Relaxed structures: F-43m Li2AgSb(110) on Fd-3m Si(110)

3 cells of Li2AgSb(110) on 4 of Si(110), with [1-1-2] along [1-10]; the film is strained by −4.7% and −4.7% in the plane and +2.9% along its normal. The learned potential PET-MAD placed the film on the substrate, for up to three pairs of terminations. DFT then relaxed up to 6 Å on each side of the interface, with the rest of the substrate held and the rest of the film rigid, and the same atoms of each slab alone.

The interface (30 Ag, 8 H, 60 Li, 30 Sb and 96 Si atoms), relaxed in r2SCAN+rVV10:
224
Lattice="7.6806 0 0 0 10.862 0 0 0 60.48" pbc="T T F"
H 0.008 2.223 7.083
H 3.848 2.223 7.083
H 1.932 4.58 7.083
H 5.772 4.58 7.083
H 0.008 7.654 7.083
H 3.848 7.654 7.083
H 1.932 10.011 7.083
H 5.772 10.011 7.083
Si 1.927 0.02 8.299
Si 5.768 0.02 8.299
Si 0.008 1.355 8.3
Si 3.849 1.355 8.3
Si 1.927 5.451 8.299
Si 5.768 5.451 8.299
Si 0.008 6.786 8.3
Si 3.849 6.786 8.3
Si 0.006 2.723 10.2
Si 3.846 2.723 10.2
Si 1.927 4.077 10.198
Si 5.767 4.077 10.198
Si 0.006 8.154 10.2
Si 3.846 8.154 10.2
Si 1.927 9.508 10.198
Si 5.767 9.508 10.198
Si 1.922 0.004 12.113
Si 5.763 0.004 12.113
Si 0.004 1.359 12.112
Si 3.844 1.359 12.112
Si 1.922 5.435 12.113
Si 5.763 5.435 12.113
Si 0.004 6.79 12.112
Si 3.844 6.79 12.112
Si 0 2.716 14.027
Si 3.84 2.716 14.027
Si 1.92 4.073 14.027
Si 5.76 4.073 14.027
Si 0 8.146 14.027
Si 3.84 8.146 14.027
Si 1.92 9.504 14.027
Si 5.76 9.504 14.027
Si 1.92 0 15.947
Si 5.76 0 15.947
Si 0 1.358 15.947
Si 3.84 1.358 15.947
Si 1.92 5.431 15.947
Si 5.76 5.431 15.947
Si 0 6.789 15.947
Si 3.84 6.789 15.947
Si 0 2.716 17.867
Si 3.84 2.716 17.867
Si 1.92 4.073 17.867
Si 5.76 4.073 17.867
Si 0 8.146 17.867
Si 3.84 8.146 17.867
Si 1.92 9.504 17.867
Si 5.76 9.504 17.867
Si 1.92 0 19.787
Si 5.76 0 19.787
Si 0 1.358 19.787
Si 3.84 1.358 19.787
Si 1.92 5.431 19.787
Si 5.76 5.431 19.787
Si 0 6.789 19.787
Si 3.84 6.789 19.787
Si 0 2.716 21.707
Si 3.84 2.716 21.707
Si 1.92 4.073 21.707
Si 5.76 4.073 21.707
Si 0 8.146 21.707
Si 3.84 8.146 21.707
Si 1.92 9.504 21.707
Si 5.76 9.504 21.707
Si 1.92 0 23.627
Si 5.76 0 23.627
Si 0 1.358 23.627
Si 3.84 1.358 23.627
Si 1.92 5.431 23.627
Si 5.76 5.431 23.627
Si 0 6.789 23.627
Si 3.84 6.789 23.627
Si 0.006 2.755 25.514
Si 3.877 2.781 25.507
Si 1.907 9.43 25.5
Si 5.729 9.456 25.524
Si 1.935 4.092 25.554
Si 5.79 4.143 25.606
Si 3.823 8.083 25.585
Si 7.654 8.098 25.584
Si 1.936 0.029 27.297
Si 3.828 1.349 27.331
Si 7.672 1.327 27.334
Si 5.757 0 27.371
Si 1.902 5.345 27.554
Si 5.734 5.424 27.644
Si 0.035 6.786 27.581
Si 3.83 6.795 27.589
Si 3.542 2.568 29.302
Si 0.177 8.443 29.327
Si 2.225 9.712 29.28
Si 7.508 2.395 29.371
Si 5.598 3.764 29.39
Si 5.926 9.732 29.402
Si 1.625 3.936 29.503
Si 4.067 8.255 29.484
Li 2.135 6.495 29.906
Ag 6.084 0.877 30.966
Sb 3.11 0.669 31.204
Li 0.539 10.413 31.446
Li 5.284 6.602 31.483
Li 3.185 3.844 31.725
Ag 0.832 4.957 31.723
Sb 0.331 7.656 31.827
Ag 3.068 8.129 31.83
Li 0.589 2.309 31.883
Sb 5.841 3.995 31.969
Li 5.522 9.373 31.972
Sb 6.909 0.534 33.943
Li 4.485 2.351 33.945
Ag 1.941 1.224 33.969
Li 6.938 5.94 33.966
Li 1.919 6.645 33.979
Ag 4.417 5.066 34.136
Li 4.344 10.504 34.143
Sb 1.884 3.995 34.189
Sb 4.358 7.792 34.183
Li 1.788 9.386 34.171
Li 7.033 3.205 34.288
Ag 6.934 8.679 34.267
Sb 3.107 0.485 36.496
Ag 5.724 1.35 36.496
Li 0.575 2.277 36.495
Li 3.115 3.196 36.496
Sb 5.667 4.106 36.496
Ag 0.603 4.971 36.496
Li 3.135 5.898 36.495
Li 5.676 6.817 36.496
Sb 0.547 7.726 36.496
Ag 3.163 8.592 36.496
Li 5.695 9.519 36.495
Li 0.555 10.438 36.496
Sb 6.947 0.485 38.89
Ag 1.883 1.35 38.891
Li 4.415 2.277 38.89
Li 6.956 3.196 38.89
Sb 1.827 4.106 38.89
Ag 4.444 4.971 38.891
Li 6.975 5.898 38.89
Li 1.835 6.817 38.89
Sb 4.387 7.726 38.89
Ag 7.004 8.592 38.891
Li 1.855 9.519 38.89
Li 4.395 10.438 38.89
Sb 3.107 0.485 41.285
Ag 5.724 1.35 41.285
Li 0.575 2.277 41.284
Li 3.115 3.196 41.285
Sb 5.667 4.106 41.285
Ag 0.603 4.971 41.285
Li 3.135 5.898 41.284
Li 5.676 6.817 41.285
Sb 0.547 7.726 41.285
Ag 3.163 8.592 41.285
Li 5.695 9.519 41.284
Li 0.555 10.438 41.285
Sb 6.947 0.485 43.679
Ag 1.883 1.35 43.68
Li 4.415 2.277 43.679
Li 6.956 3.196 43.679
Sb 1.827 4.106 43.679
Ag 4.444 4.971 43.68
Li 6.975 5.898 43.679
Li 1.835 6.817 43.679
Sb 4.387 7.726 43.679
Ag 7.004 8.592 43.68
Li 1.855 9.519 43.679
Li 4.395 10.438 43.679
Sb 3.107 0.485 46.073
Ag 5.724 1.35 46.074
Li 0.575 2.277 46.073
Li 3.115 3.196 46.074
Sb 5.667 4.106 46.073
Ag 0.603 4.971 46.074
Li 3.135 5.898 46.073
Li 5.676 6.817 46.074
Sb 0.547 7.726 46.073
Ag 3.163 8.592 46.074
Li 5.695 9.519 46.073
Li 0.555 10.438 46.074
Sb 6.947 0.485 48.468
Ag 1.883 1.35 48.469
Li 4.415 2.277 48.467
Li 6.956 3.196 48.468
Sb 1.827 4.106 48.468
Ag 4.444 4.971 48.469
Li 6.975 5.898 48.467
Li 1.835 6.817 48.468
Sb 4.387 7.726 48.468
Ag 7.004 8.592 48.469
Li 1.855 9.519 48.467
Li 4.395 10.438 48.468
Li 0.543 2.302 50.672
Li 3.103 5.923 50.672
Li 5.664 9.544 50.672
Sb 3.136 0.466 50.84
Sb 5.697 4.087 50.84
Sb 0.576 7.708 50.84
Li 3.033 3.256 50.941
Li 5.593 6.877 50.941
Li 0.472 10.497 50.941
Ag 5.8 1.299 50.952
Ag 0.679 4.92 50.952
Ag 3.239 8.54 50.952
Ag 1.697 1.478 52.931
Ag 4.257 5.099 52.931
Ag 6.817 8.719 52.931
Li 4.323 2.338 53.118
Li 7.053 3.123 53.136
Li 6.883 5.959 53.118
Li 1.933 6.744 53.136
Li 1.763 9.58 53.118
Li 4.493 10.365 53.136
Sb 6.905 0.513 53.469
Sb 1.785 4.133 53.469
Sb 4.345 7.754 53.469

The strained slab of F-43m Li2AgSb(110) alone (30 Ag, 60 Li and 30 Sb atoms), relaxed in r2SCAN+rVV10:
120
Lattice="7.6806 0 0 0 10.862 0 0 0 35.84" pbc="T T F"
Sb 3.07 0.455 6.928
Sb 5.629 4.076 6.937
Sb 0.505 7.699 6.937
Li 3.232 3.052 7.244
Li 0.673 10.297 7.249
Li 0.483 2.283 7.282
Li 3.044 5.902 7.28
Li 5.792 6.672 7.253
Li 5.605 9.52 7.272
Ag 5.518 1.437 7.498
Ag 0.399 5.06 7.497
Ag 2.956 8.681 7.498
Sb 6.989 0.411 9.544
Ag 1.966 1.247 9.467
Li 6.885 3.195 9.484
Sb 1.867 4.029 9.542
Ag 4.522 4.872 9.473
Li 1.764 6.814 9.483
Sb 4.426 7.652 9.543
Ag 7.08 8.492 9.474
Li 4.326 10.436 9.478
Li 4.378 2.258 9.739
Li 6.938 5.878 9.739
Li 1.816 9.496 9.742
Sb 3.112 0.43 11.936
Ag 5.728 1.295 11.937
Li 0.58 2.222 11.936
Li 3.12 3.141 11.936
Sb 5.672 4.05 11.936
Ag 0.608 4.916 11.937
Li 3.14 5.843 11.936
Li 5.68 6.761 11.936
Sb 0.552 7.671 11.936
Ag 3.168 8.536 11.937
Li 5.7 9.463 11.936
Li 0.56 10.382 11.936
Sb 6.952 0.43 14.331
Ag 1.888 1.295 14.331
Li 4.42 2.222 14.33
Li 6.96 3.141 14.331
Sb 1.832 4.05 14.331
Ag 4.448 4.916 14.331
Li 6.98 5.843 14.33
Li 1.84 6.761 14.331
Sb 4.392 7.671 14.331
Ag 7.008 8.536 14.331
Li 1.86 9.463 14.33
Li 4.4 10.382 14.331
Sb 3.112 0.43 16.725
Ag 5.728 1.295 16.726
Li 0.58 2.222 16.725
Li 3.12 3.141 16.725
Sb 5.672 4.05 16.725
Ag 0.608 4.916 16.726
Li 3.14 5.843 16.725
Li 5.68 6.761 16.725
Sb 0.552 7.671 16.725
Ag 3.168 8.536 16.726
Li 5.7 9.463 16.725
Li 0.56 10.382 16.725
Sb 6.952 0.43 19.12
Ag 1.888 1.295 19.12
Li 4.42 2.222 19.119
Li 6.96 3.141 19.12
Sb 1.832 4.05 19.12
Ag 4.448 4.916 19.12
Li 6.98 5.843 19.119
Li 1.84 6.761 19.12
Sb 4.392 7.671 19.12
Ag 7.008 8.536 19.12
Li 1.86 9.463 19.119
Li 4.4 10.382 19.12
Sb 3.112 0.43 21.514
Ag 5.728 1.295 21.515
Li 0.58 2.222 21.513
Li 3.12 3.141 21.514
Sb 5.672 4.05 21.514
Ag 0.608 4.916 21.515
Li 3.14 5.843 21.513
Li 5.68 6.761 21.514
Sb 0.552 7.671 21.514
Ag 3.168 8.536 21.515
Li 5.7 9.463 21.513
Li 0.56 10.382 21.514
Sb 6.952 0.43 23.908
Ag 1.888 1.295 23.909
Li 4.42 2.222 23.908
Li 6.96 3.141 23.909
Sb 1.832 4.05 23.908
Ag 4.448 4.916 23.909
Li 6.98 5.843 23.908
Li 1.84 6.761 23.909
Sb 4.392 7.671 23.908
Ag 7.008 8.536 23.909
Li 1.86 9.463 23.908
Li 4.4 10.382 23.909
Li 0.548 2.247 26.113
Li 3.108 5.868 26.113
Li 5.668 9.489 26.113
Sb 3.141 0.411 26.281
Sb 5.701 4.032 26.281
Sb 0.581 7.652 26.281
Ag 5.804 1.244 26.392
Li 3.037 3.201 26.381
Ag 0.684 4.864 26.392
Li 5.597 6.822 26.381
Ag 3.244 8.485 26.392
Li 0.477 10.442 26.381
Ag 1.702 1.423 28.372
Ag 4.262 5.043 28.372
Ag 6.822 8.664 28.372
Li 4.327 2.283 28.558
Li 7.058 3.068 28.577
Li 6.888 5.904 28.558
Li 1.938 6.689 28.577
Li 1.767 9.524 28.558
Li 4.498 10.309 28.577
Sb 6.91 0.457 28.909
Sb 1.789 4.078 28.909
Sb 4.349 7.699 28.909
